Relaxed structures: Ca3Cd2Cu2As4

Biaxial strain was applied to Ca3Cd2Cu2As4 in the (11-20) plane. Positive strain is tensile. Indices refer to the conventional cell of the ordered crystal (P-3m1). The atoms and the rest of the lattice relaxed, so that the only stress is the imposed one.

Ca3Cd2Cu2As4 (P-3m1), relaxed in GAM (VASP):
{"group": "P-3m1", "cell": {"a": 4.398, "c": 15.286}, "sites": [["As", "2d", "1/3", "2/3", 0.1274], ["As", "2d", "1/3", "2/3", 0.6312], ["Ca", "1a", 0, 0, 0], ["Ca", "2c", 0, 0, 0.2562], ["Cd", "2d", "1/3", "2/3", 0.4382], ["Cu", "2d", "1/3", "2/3", 0.8728]]}

Ca3Cd2Cu2As4 (P-3m1), relaxed in HISS (our DFT code):
{"group": "P-3m1", "cell": {"a": 4.28, "c": 15.139}, "sites": [["As", "2d", "1/3", "2/3", 0.129], ["As", "2d", "1/3", "2/3", 0.6262], ["Ca", "1a", 0, 0, 0], ["Ca", "2c", 0, 0, 0.2581], ["Cd", "2d", "1/3", "2/3", 0.4365], ["Cu", "2d", "1/3", "2/3", 0.8696]]}

Ca3Cd2Cu2As4 (P-3m1), relaxed in LDA (CP2K):
{"group": "P-3m1", "cell": {"a": 4.201, "c": 14.727}, "sites": [["As", "2d", "1/3", "2/3", 0.1282], ["As", "2d", "1/3", "2/3", 0.6309], ["Ca", "1a", 0, 0, 0], ["Ca", "2c", 0, 0, 0.2578], ["Cd", "2d", "1/3", "2/3", 0.4374], ["Cu", "2d", "1/3", "2/3", 0.8677]]}

Ca3Cd2Cu2As4 (P-3m1), -0.75% biaxial strain in the (11-20) plane, relaxed in r2SCAN (our DFT code):
{"group": "C2/m", "cell": {"a": 7.327, "b": 4.28, "c": 15.031, "beta": 90.0}, "sites": [["As", "4i", 0.1666, 0.5, 0.3713], ["As", "4i", 0.167, 0.5, 0.8714], ["Ca", "2a", 0, 0, 0], ["Ca", "4i", 0.0006, 0, 0.2576], ["Cd", "4i", 0.1682, 0.5, 0.5628], ["Cu", "4i", 0.167, 0.5, 0.1309]]}

Ca3Cd2Cu2As4 (P-3m1), -0.75% biaxial strain in the (11-20) plane, relaxed in PBEsol (our DFT code):
{"group": "C2/m", "cell": {"a": 7.274, "b": 4.25, "c": 14.777, "beta": 90.0}, "sites": [["As", "4i", 0.1666, 0.5, 0.3698], ["As", "4i", 0.1669, 0.5, 0.8717], ["Ca", "2a", 0, 0, 0], ["Ca", "4i", 0.0008, 0, 0.2577], ["Cd", "4i", 0.1683, 0.5, 0.5627], ["Cu", "4i", 0.1671, 0.5, 0.132]]}

Ca3Cd2Cu2As4 (P-3m1), -0.75% biaxial strain in the (11-20) plane, relaxed in HSE06 (our DFT code):
{"group": "C2/m", "cell": {"a": 7.377, "b": 4.308, "c": 15.018, "beta": 90.0}, "sites": [["As", "4i", 0.1667, 0.5, 0.3721], ["As", "4i", 0.1673, 0.5, 0.8713], ["Ca", "2a", 0, 0, 0], ["Ca", "4i", 0.0005, 0, 0.2577], ["Cd", "4i", 0.1681, 0.5, 0.5637], ["Cu", "4i", 0.1667, 0.5, 0.1305]]}

Ca3Cd2Cu2As4 (P-3m1), -0.75% biaxial strain in the (11-20) plane, relaxed in HISS (our DFT code):
{"group": "C2/m", "cell": {"a": 7.359, "b": 4.297, "c": 15.024, "beta": 90.0}, "sites": [["As", "4i", 0.1667, 0.5, 0.3733], ["As", "4i", 0.1673, 0.5, 0.8711], ["Ca", "2a", 0, 0, 0], ["Ca", "4i", 0.0004, 0, 0.2579], ["Cd", "4i", 0.168, 0.5, 0.5636], ["Cu", "4i", 0.1666, 0.5, 0.1303]]}

Ca3Cd2Cu2As4 (P-3m1), -0.75% biaxial strain in the (11-20) plane, relaxed in LDA (CP2K):
{"group": "C2/m", "cell": {"a": 7.221, "b": 4.219, "c": 14.617, "beta": 90.0}, "sites": [["As", "4i", 0.1665, 0.5, 0.3685], ["As", "4i", 0.1668, 0.5, 0.8719], ["Ca", "2a", 0, 0, 0], ["Ca", "4i", 0.0008, 0, 0.2577], ["Cd", "4i", 0.1683, 0.5, 0.5627], ["Cu", "4i", 0.1673, 0.5, 0.1325]]}

Ca3Cd2Cu2As4 (P-3m1), -1.5% biaxial strain in the (11-20) plane, relaxed in r2SCAN (our DFT code):
{"group": "C2/m", "cell": {"a": 7.272, "b": 4.298, "c": 14.917, "beta": 90.0}, "sites": [["As", "4i", 0.1665, 0.5, 0.3708], ["As", "4i", 0.1672, 0.5, 0.8716], ["Ca", "2a", 0, 0, 0], ["Ca", "4i", 0.0012, 0, 0.2574], ["Cd", "4i", 0.1698, 0.5, 0.5629], ["Cu", "4i", 0.1674, 0.5, 0.1309]]}

Ca3Cd2Cu2As4 (P-3m1), -1.5% biaxial strain in the (11-20) plane, relaxed in PBEsol (our DFT code):
{"group": "C2/m", "cell": {"a": 7.22, "b": 4.268, "c": 14.665, "beta": 90.0}, "sites": [["As", "4i", 0.1664, 0.5, 0.3692], ["As", "4i", 0.1669, 0.5, 0.8719], ["Ca", "2a", 0, 0, 0], ["Ca", "4i", 0.0015, 0, 0.2576], ["Cd", "4i", 0.17, 0.5, 0.5629], ["Cu", "4i", 0.1677, 0.5, 0.132]]}

Ca3Cd2Cu2As4 (P-3m1), -1.5% biaxial strain in the (11-20) plane, relaxed in HSE06 (our DFT code):
{"group": "C2/m", "cell": {"a": 7.321, "b": 4.326, "c": 14.904, "beta": 90.0}, "sites": [["As", "4i", 0.1666, 0.5, 0.3715], ["As", "4i", 0.1677, 0.5, 0.8714], ["Ca", "2a", 0, 0, 0], ["Ca", "4i", 0.001, 0, 0.2576], ["Cd", "4i", 0.1696, 0.5, 0.5638], ["Cu", "4i", 0.1669, 0.5, 0.1305]]}

Ca3Cd2Cu2As4 (P-3m1), -1.5% biaxial strain in the (11-20) plane, relaxed in HISS (our DFT code):
{"group": "C2/m", "cell": {"a": 7.303, "b": 4.313, "c": 14.911, "beta": 90.0}, "sites": [["As", "4i", 0.1667, 0.5, 0.3728], ["As", "4i", 0.1678, 0.5, 0.8712], ["Ca", "2a", 0, 0, 0], ["Ca", "4i", 0.0009, 0, 0.2578], ["Cd", "4i", 0.1695, 0.5, 0.5637], ["Cu", "4i", 0.1667, 0.5, 0.1303]]}

Ca3Cd2Cu2As4 (P-3m1), -1.5% biaxial strain in the (11-20) plane, relaxed in LDA (CP2K):
{"group": "C2/m", "cell": {"a": 7.166, "b": 4.237, "c": 14.507, "beta": 90.0}, "sites": [["As", "4i", 0.1664, 0.5, 0.3679], ["As", "4i", 0.1668, 0.5, 0.8721], ["Ca", "2a", 0, 0, 0], ["Ca", "4i", 0.0017, 0, 0.2575], ["Cd", "4i", 0.17, 0.5, 0.5629], ["Cu", "4i", 0.168, 0.5, 0.1326]]}

Ca3Cd2Cu2As4 (P-3m1), -2.25% biaxial strain in the (11-20) plane, relaxed in r2SCAN (our DFT code):
{"group": "C2/m", "cell": {"a": 7.217, "b": 4.317, "c": 14.804, "beta": 90.0}, "sites": [["As", "4i", 0.1663, 0.5, 0.3703], ["As", "4i", 0.1672, 0.5, 0.8717], ["Ca", "2a", 0, 0, 0], ["Ca", "4i", 0.0019, 0, 0.2573], ["Cd", "4i", 0.1716, 0.5, 0.563], ["Cu", "4i", 0.168, 0.5, 0.131]]}

Ca3Cd2Cu2As4 (P-3m1), -2.25% biaxial strain in the (11-20) plane, relaxed in PBEsol (our DFT code):
{"group": "C2/m", "cell": {"a": 7.165, "b": 4.288, "c": 14.553, "beta": 90.0}, "sites": [["As", "4i", 0.166, 0.5, 0.3686], ["As", "4i", 0.167, 0.5, 0.872], ["Ca", "2a", 0, 0, 0], ["Ca", "4i", 0.0024, 0, 0.2575], ["Cd", "4i", 0.1719, 0.5, 0.563], ["Cu", "4i", 0.1686, 0.5, 0.1321]]}

Ca3Cd2Cu2As4 (P-3m1), -2.25% biaxial strain in the (11-20) plane, relaxed in GAM (VASP):
{"group": "C2/m", "cell": {"a": 7.446, "b": 4.454, "c": 14.942, "beta": 90.0}, "sites": [["As", "4i", 0.1662, 0.5, 0.3673], ["As", "4i", 0.1681, 0.5, 0.8729], ["Ca", "2a", 0, 0, 0], ["Ca", "4i", 0.0015, 0, 0.2558], ["Cd", "4i", 0.1708, 0.5, 0.5619], ["Cu", "4i", 0.1663, 0.5, 0.127]]}

Ca3Cd2Cu2As4 (P-3m1), -2.25% biaxial strain in the (11-20) plane, relaxed in HSE06 (our DFT code):
{"group": "C2/m", "cell": {"a": 7.266, "b": 4.344, "c": 14.791, "beta": 90.0}, "sites": [["As", "4i", 0.1665, 0.5, 0.371], ["As", "4i", 0.168, 0.5, 0.8716], ["Ca", "2a", 0, 0, 0], ["Ca", "4i", 0.0016, 0, 0.2575], ["Cd", "4i", 0.1713, 0.5, 0.5639], ["Cu", "4i", 0.1672, 0.5, 0.1305]]}

Ca3Cd2Cu2As4 (P-3m1), -2.25% biaxial strain in the (11-20) plane, relaxed in HISS (our DFT code):
{"group": "C2/m", "cell": {"a": 7.248, "b": 4.331, "c": 14.797, "beta": 90.0}, "sites": [["As", "4i", 0.1666, 0.5, 0.3722], ["As", "4i", 0.1682, 0.5, 0.8713], ["Ca", "2a", 0, 0, 0], ["Ca", "4i", 0.0014, 0, 0.2576], ["Cd", "4i", 0.1711, 0.5, 0.5638], ["Cu", "4i", 0.167, 0.5, 0.1303]]}

Ca3Cd2Cu2As4 (P-3m1), -2.25% biaxial strain in the (11-20) plane, relaxed in LDA (CP2K):
{"group": "C2/m", "cell": {"a": 7.112, "b": 4.258, "c": 14.396, "beta": 90.0}, "sites": [["As", "4i", 0.1661, 0.5, 0.3674], ["As", "4i", 0.1669, 0.5, 0.8723], ["Ca", "2a", 0, 0, 0], ["Ca", "4i", 0.0026, 0, 0.2574], ["Cd", "4i", 0.1719, 0.5, 0.5631], ["Cu", "4i", 0.1691, 0.5, 0.1325]]}

Ca3Cd2Cu2As4 (P-3m1), -2.25% biaxial strain in the (11-20) plane, other dimensions held, relaxed in r2SCAN (our DFT code):
{"group": "C2/m", "cell": {"a": 7.217, "b": 4.262, "c": 14.804, "beta": 90.0}, "sites": [["As", "4i", 0.1665, 0.5, 0.3699], ["As", "4i", 0.167, 0.5, 0.8718], ["Ca", "2a", 0, 0, 0], ["Ca", "4i", 0.0014, 0, 0.2572], ["Cd", "4i", 0.1699, 0.5, 0.5627], ["Cu", "4i", 0.1677, 0.5, 0.1309]]}

Ca3Cd2Cu2As4 (P-3m1), -2.25% biaxial strain in the (11-20) plane, other dimensions held, relaxed in PBEsol (our DFT code):
{"group": "C2/m", "cell": {"a": 7.165, "b": 4.232, "c": 14.553, "beta": 90.0}, "sites": [["As", "4i", 0.1663, 0.5, 0.3683], ["As", "4i", 0.1668, 0.5, 0.8721], ["Ca", "2a", 0, 0, 0], ["Ca", "4i", 0.0016, 0, 0.2573], ["Cd", "4i", 0.17, 0.5, 0.5627], ["Cu", "4i", 0.168, 0.5, 0.132]]}

Ca3Cd2Cu2As4 (P-3m1), -2.25% biaxial strain in the (11-20) plane, other dimensions held, relaxed in HSE06 (our DFT code):
{"group": "C2/m", "cell": {"a": 7.266, "b": 4.291, "c": 14.791, "beta": 90.0}, "sites": [["As", "4i", 0.1665, 0.5, 0.3707], ["As", "4i", 0.1675, 0.5, 0.8716], ["Ca", "2a", 0, 0, 0], ["Ca", "4i", 0.0011, 0, 0.2573], ["Cd", "4i", 0.1697, 0.5, 0.5636], ["Cu", "4i", 0.1672, 0.5, 0.1304]]}

Ca3Cd2Cu2As4 (P-3m1), -2.25% biaxial strain in the (11-20) plane, other dimensions held, relaxed in HISS (our DFT code):
{"group": "C2/m", "cell": {"a": 7.248, "b": 4.281, "c": 14.797, "beta": 90.0}, "sites": [["As", "4i", 0.1666, 0.5, 0.3719], ["As", "4i", 0.1676, 0.5, 0.8714], ["Ca", "2a", 0, 0, 0], ["Ca", "4i", 0.001, 0, 0.2575], ["Cd", "4i", 0.1696, 0.5, 0.5635], ["Cu", "4i", 0.1671, 0.5, 0.1302]]}

Ca3Cd2Cu2As4 (P-3m1), -2.25% biaxial strain in the (11-20) plane, other dimensions held, relaxed in LDA (CP2K):
{"group": "C2/m", "cell": {"a": 7.112, "b": 4.2, "c": 14.396, "beta": 90.0}, "sites": [["As", "4i", 0.1663, 0.5, 0.3669], ["As", "4i", 0.1667, 0.5, 0.8725], ["Ca", "2a", 0, 0, 0], ["Ca", "4i", 0.0017, 0, 0.2571], ["Cd", "4i", 0.1699, 0.5, 0.5628], ["Cu", "4i", 0.1683, 0.5, 0.1324]]}
